Relaxed structures from a DFT study of the reaction BH3(g) → BH2* + H* (dissociative adsorption; BH2 goes to the Ge atom and H to the Si atom) at the two atoms of one dimer (bare Si and bare Ge) on clean Si(001)-2×1

They can include metastable forms and reference structures, such as a clean host or a free molecule. Learned potentials proposed many of the starting structures, and made any amorphous part.

A slab (BGeH35Si111), relaxed in r2SCAN+rVV10 with the first 64 atoms held:
148
Lattice="15.3748 0 0 0 15.3748 0 0 0 25" pbc="T T F"
H 1.922 0.789 6
H 5.766 0.789 6
H 9.609 0.789 6
H 13.453 0.789 6
H 1.922 3.055 6
H 5.766 3.055 6
H 9.609 3.055 6
H 13.453 3.055 6
H 1.922 4.633 6
H 5.766 4.633 6
H 9.609 4.633 6
H 13.453 4.633 6
H 1.922 6.899 6
H 5.766 6.899 6
H 9.609 6.899 6
H 13.453 6.899 6
H 1.922 8.476 6
H 5.766 8.476 6
H 9.609 8.476 6
H 13.453 8.476 6
H 1.922 10.742 6
H 5.766 10.742 6
H 9.609 10.742 6
H 13.453 10.742 6
H 1.922 12.32 6
H 5.766 12.32 6
H 9.609 12.32 6
H 13.453 12.32 6
H 1.922 14.586 6
H 5.766 14.586 6
H 9.609 14.586 6
H 13.453 14.586 6
Si 1.922 1.922 6.968
Si 5.766 1.922 6.968
Si 9.609 1.922 6.968
Si 13.453 1.922 6.968
Si 1.922 5.766 6.968
Si 5.766 5.766 6.968
Si 9.609 5.766 6.968
Si 13.453 5.766 6.968
Si 1.922 9.609 6.968
Si 5.766 9.609 6.968
Si 9.609 9.609 6.968
Si 13.453 9.609 6.968
Si 1.922 13.453 6.968
Si 5.766 13.453 6.968
Si 9.609 13.453 6.968
Si 13.453 13.453 6.968
Si 0 1.922 8.327
Si 3.844 1.922 8.327
Si 7.687 1.922 8.327
Si 11.531 1.922 8.327
Si 0 5.766 8.327
Si 3.844 5.766 8.327
Si 7.687 5.766 8.327
Si 11.531 5.766 8.327
Si 0 9.609 8.327
Si 3.844 9.609 8.327
Si 7.687 9.609 8.327
Si 11.531 9.609 8.327
Si 0 13.453 8.327
Si 3.844 13.453 8.327
Si 7.687 13.453 8.327
Si 11.531 13.453 8.327
Si 3.908 0 9.681
Si 7.674 0 9.687
Si 11.595 0 9.684
Si 15.357 0 9.687
Si 3.862 3.844 9.685
Si 7.625 3.842 9.681
Si 11.552 3.84 9.68
Si 15.314 3.842 9.681
Si 3.909 7.687 9.685
Si 7.667 7.687 9.685
Si 11.586 7.687 9.685
Si 15.356 7.687 9.688
Si 3.862 11.531 9.685
Si 7.624 11.533 9.681
Si 11.552 11.535 9.68
Si 15.313 11.532 9.681
Si 1.954 0 10.94
Si 9.643 0 10.947
Si 1.892 3.844 10.94
Si 9.585 3.836 10.93
Si 1.953 7.688 10.942
Si 9.63 7.687 10.947
Si 1.892 11.53 10.94
Si 9.585 11.538 10.93
Si 5.794 0 11.14
Si 13.479 0 11.147
Si 5.739 3.846 11.142
Si 13.427 3.837 11.137
Si 5.795 7.688 11.15
Si 13.472 7.688 11.144
Si 5.739 11.529 11.142
Si 13.427 11.538 11.137
Si 9.585 5.75 12.249
Si 9.585 9.624 12.249
Si 1.921 1.922 12.267
Si 9.604 1.923 12.273
Si 1.922 5.765 12.268
Si 1.923 9.61 12.269
Si 1.921 13.453 12.266
Si 9.605 13.451 12.272
Si 5.763 1.922 12.547
Si 13.458 5.757 12.544
Si 13.457 9.619 12.544
Si 5.763 13.453 12.547
Si 13.45 1.922 12.558
Si 5.775 5.762 12.56
Si 5.775 9.613 12.559
Si 13.45 13.453 12.559
Si 3.737 1.817 13.802
Si 11.419 1.802 13.815
Si 0.108 2.028 13.806
Si 7.785 2.029 13.807
Si 7.82 5.648 13.795
Si 0.107 5.654 13.805
Si 11.409 5.778 13.763
Si 3.74 5.872 13.804
Si 3.741 9.504 13.804
Si 11.409 9.598 13.763
Si 0.107 9.721 13.806
Si 7.82 9.726 13.795
Si 0.109 13.345 13.806
Si 7.785 13.344 13.807
Si 3.736 13.559 13.801
Si 11.419 13.573 13.816
Si 1 -0.001 14.537
Si 8.664 -0.001 14.54
Si 2.853 3.845 14.539
Si 0.988 7.687 14.536
Si 2.852 11.531 14.539
Si 10.489 3.796 14.559
Si 10.488 11.58 14.559
Si 8.486 7.687 14.75
Ge 10.927 7.688 15.128
Si 3.224 0 15.263
Si 10.887 0.001 15.272
Si 0.629 3.841 15.268
Si 8.273 3.837 15.283
Si 3.212 7.688 15.26
Si 0.628 11.533 15.27
Si 8.272 11.537 15.284
H 8.219 7.685 16.335
B 9.561 7.689 16.729
H 9.583 6.645 17.308
H 9.58 8.735 17.304

A slab (BGeH35Si111), relaxed in r2SCAN+rVV10 with the first 64 atoms held:
148
Lattice="15.3748 0 0 0 15.3748 0 0 0 25" pbc="T T F"
H 1.922 0.789 6
H 5.766 0.789 6
H 9.609 0.789 6
H 13.453 0.789 6
H 1.922 3.055 6
H 5.766 3.055 6
H 9.609 3.055 6
H 13.453 3.055 6
H 1.922 4.633 6
H 5.766 4.633 6
H 9.609 4.633 6
H 13.453 4.633 6
H 1.922 6.899 6
H 5.766 6.899 6
H 9.609 6.899 6
H 13.453 6.899 6
H 1.922 8.476 6
H 5.766 8.476 6
H 9.609 8.476 6
H 13.453 8.476 6
H 1.922 10.742 6
H 5.766 10.742 6
H 9.609 10.742 6
H 13.453 10.742 6
H 1.922 12.32 6
H 5.766 12.32 6
H 9.609 12.32 6
H 13.453 12.32 6
H 1.922 14.586 6
H 5.766 14.586 6
H 9.609 14.586 6
H 13.453 14.586 6
Si 1.922 1.922 6.968
Si 5.766 1.922 6.968
Si 9.609 1.922 6.968
Si 13.453 1.922 6.968
Si 1.922 5.766 6.968
Si 5.766 5.766 6.968
Si 9.609 5.766 6.968
Si 13.453 5.766 6.968
Si 1.922 9.609 6.968
Si 5.766 9.609 6.968
Si 9.609 9.609 6.968
Si 13.453 9.609 6.968
Si 1.922 13.453 6.968
Si 5.766 13.453 6.968
Si 9.609 13.453 6.968
Si 13.453 13.453 6.968
Si 0 1.922 8.327
Si 3.844 1.922 8.327
Si 7.687 1.922 8.327
Si 11.531 1.922 8.327
Si 0 5.766 8.327
Si 3.844 5.766 8.327
Si 7.687 5.766 8.327
Si 11.531 5.766 8.327
Si 0 9.609 8.327
Si 3.844 9.609 8.327
Si 7.687 9.609 8.327
Si 11.531 9.609 8.327
Si 0 13.453 8.327
Si 3.844 13.453 8.327
Si 7.687 13.453 8.327
Si 11.531 13.453 8.327
Si 3.907 0.001 9.685
Si 7.672 0.01 9.699
Si 11.572 0.01 9.703
Si 15.353 -0.001 9.684
Si 3.856 3.837 9.673
Si 7.629 3.84 9.674
Si 11.575 3.828 9.664
Si 15.322 3.839 9.675
Si 3.9 7.696 9.67
Si 7.672 7.692 9.682
Si 11.611 7.699 9.668
Si 15.365 7.69 9.681
Si 3.864 11.528 9.695
Si 7.627 11.526 9.697
Si 11.521 11.524 9.707
Si 15.302 11.53 9.683
Si 1.896 3.844 10.94
Si 9.61 3.827 10.894
Si 1.957 7.69 10.939
Si 9.659 7.742 10.913
Si 1.884 11.53 10.939
Si 1.948 15.371 10.938
Si 9.622 0.036 11.002
Si 9.556 11.501 11.003
Si 5.73 3.83 11.115
Si 13.442 3.832 11.127
Si 5.778 7.714 11.116
Si 13.492 7.694 11.131
Si 13.413 11.52 11.145
Si 13.474 15.366 11.144
Si 5.793 -0.001 11.154
Si 5.743 11.518 11.164
Si 9.7 5.774 12.113
Si 1.915 1.92 12.261
Si 1.939 5.766 12.266
Si 1.911 9.61 12.269
Si 1.912 13.451 12.267
Si 9.588 13.46 12.289
Si 9.573 1.996 12.35
Si 9.567 9.575 12.373
Si 13.463 1.915 12.547
Si 5.728 5.773 12.462
Si 13.488 5.758 12.509
Si 5.748 1.93 12.56
Si 5.777 9.595 12.591
Si 13.431 9.601 12.561
Si 5.758 13.449 12.562
Si 13.443 13.444 12.554
Si 7.845 5.753 13.462
Si 11.459 5.863 13.713
Si 3.72 1.811 13.801
Si 11.458 1.8 13.848
Si 0.111 2.026 13.804
Si 0.118 5.657 13.789
Si 3.755 5.876 13.804
Si 3.727 9.498 13.801
Si 0.093 9.711 13.801
Si 0.097 13.34 13.806
Si 7.777 13.341 13.829
Si 11.408 13.511 13.801
Si 3.724 13.556 13.805
Si 7.725 2.067 13.9
Si 11.426 9.439 13.856
Si 7.769 9.583 13.934
Si 2.857 3.85 14.531
Si 10.657 3.859 14.506
Si 0.99 7.687 14.533
Si 2.841 11.525 14.54
Si 10.539 11.467 14.539
Si 0.986 15.367 14.54
Si 8.644 0.011 14.579
Si 8.509 7.482 14.869
Si 8.35 4.091 15.03
Si 8.328 11.502 15.245
Si 10.874 15.341 15.229
Si 0.632 3.848 15.256
Si 3.214 7.686 15.263
Si 0.616 11.524 15.261
Si 3.21 15.371 15.265
Ge 10.948 7.579 15.411
H 7.91 6.697 16.191
H 6.508 5.323 16.639
B 7.708 5.29 16.599
H 8.334 5.336 17.616

A slab (BGeH35Si111), relaxed in r2SCAN+rVV10 with the first 64 atoms held:
148
Lattice="15.3748 0 0 0 15.3748 0 0 0 25" pbc="T T F"
H 1.922 0.789 6
H 5.766 0.789 6
H 9.609 0.789 6
H 13.453 0.789 6
H 1.922 3.055 6
H 5.766 3.055 6
H 9.609 3.055 6
H 13.453 3.055 6
H 1.922 4.633 6
H 5.766 4.633 6
H 9.609 4.633 6
H 13.453 4.633 6
H 1.922 6.899 6
H 5.766 6.899 6
H 9.609 6.899 6
H 13.453 6.899 6
H 1.922 8.476 6
H 5.766 8.476 6
H 9.609 8.476 6
H 13.453 8.476 6
H 1.922 10.742 6
H 5.766 10.742 6
H 9.609 10.742 6
H 13.453 10.742 6
H 1.922 12.32 6
H 5.766 12.32 6
H 9.609 12.32 6
H 13.453 12.32 6
H 1.922 14.586 6
H 5.766 14.586 6
H 9.609 14.586 6
H 13.453 14.586 6
Si 1.922 1.922 6.968
Si 5.766 1.922 6.968
Si 9.609 1.922 6.968
Si 13.453 1.922 6.968
Si 1.922 5.766 6.968
Si 5.766 5.766 6.968
Si 9.609 5.766 6.968
Si 13.453 5.766 6.968
Si 1.922 9.609 6.968
Si 5.766 9.609 6.968
Si 9.609 9.609 6.968
Si 13.453 9.609 6.968
Si 1.922 13.453 6.968
Si 5.766 13.453 6.968
Si 9.609 13.453 6.968
Si 13.453 13.453 6.968
Si 0 1.922 8.327
Si 3.844 1.922 8.327
Si 7.687 1.922 8.327
Si 11.531 1.922 8.327
Si 0 5.766 8.327
Si 3.844 5.766 8.327
Si 7.687 5.766 8.327
Si 11.531 5.766 8.327
Si 0 9.609 8.327
Si 3.844 9.609 8.327
Si 7.687 9.609 8.327
Si 11.531 9.609 8.327
Si 0 13.453 8.327
Si 3.844 13.453 8.327
Si 7.687 13.453 8.327
Si 11.531 13.453 8.327
Si 3.907 0 9.681
Si 7.673 0 9.686
Si 11.596 0 9.682
Si 15.358 0 9.688
Si 3.864 3.843 9.686
Si 7.626 3.841 9.683
Si 11.548 3.84 9.681
Si 15.318 3.841 9.677
Si 3.909 7.687 9.684
Si 7.664 7.687 9.686
Si 11.578 7.687 9.687
Si 15.356 7.687 9.688
Si 3.865 11.532 9.685
Si 7.626 11.533 9.683
Si 11.549 11.534 9.681
Si 15.318 11.534 9.677
Si 1.953 0 10.942
Si 9.644 0 10.942
Si 1.894 3.843 10.94
Si 9.584 3.836 10.94
Si 1.953 7.688 10.942
Si 1.894 11.532 10.939
Si 9.584 11.539 10.939
Si 9.625 7.687 10.956
Si 5.792 0 11.14
Si 13.479 0 11.146
Si 5.74 3.845 11.145
Si 13.43 3.832 11.128
Si 13.468 7.688 11.139
Si 5.74 11.53 11.144
Si 13.43 11.544 11.128
Si 5.791 7.688 11.151
Si 1.92 1.922 12.268
Si 9.606 1.917 12.274
Si 1.924 5.765 12.267
Si 9.562 5.75 12.261
Si 1.924 9.611 12.267
Si 9.562 9.624 12.261
Si 1.92 13.452 12.268
Si 9.607 13.457 12.272
Si 5.761 1.919 12.548
Si 13.477 5.751 12.53
Si 13.477 9.624 12.53
Si 5.761 13.456 12.549
Si 13.449 1.923 12.556
Si 5.778 5.759 12.56
Si 5.778 9.616 12.56
Si 13.449 13.452 12.557
Si 11.43 5.704 13.739
Si 11.43 9.671 13.74
Si 3.734 1.815 13.805
Si 11.421 1.789 13.818
Si 0.105 2.029 13.804
Si 7.786 2.017 13.806
Si 0.113 5.652 13.805
Si 7.806 5.701 13.817
Si 3.742 5.873 13.801
Si 3.742 9.503 13.8
Si 0.113 9.722 13.805
Si 7.806 9.674 13.817
Si 0.105 13.342 13.805
Si 7.787 13.357 13.805
Si 3.734 13.562 13.805
Si 11.421 13.585 13.817
Si 0.983 -0.001 14.537
Si 8.689 0 14.543
Si 2.856 3.847 14.54
Si 0.99 7.687 14.533
Si 2.855 11.53 14.54
Si 10.46 3.762 14.563
Si 10.458 11.613 14.563
Ge 10.616 7.688 14.767
Si 8.236 7.687 15.011
Si 3.206 0.001 15.262
Si 10.914 0 15.292
Si 0.632 3.84 15.264
Si 8.251 3.843 15.253
Si 3.212 7.689 15.257
Si 0.631 11.533 15.268
Si 8.25 11.531 15.255
H 10.76 7.688 16.438
B 9.349 7.687 16.733
H 9.354 6.644 17.319
H 9.352 8.73 17.32
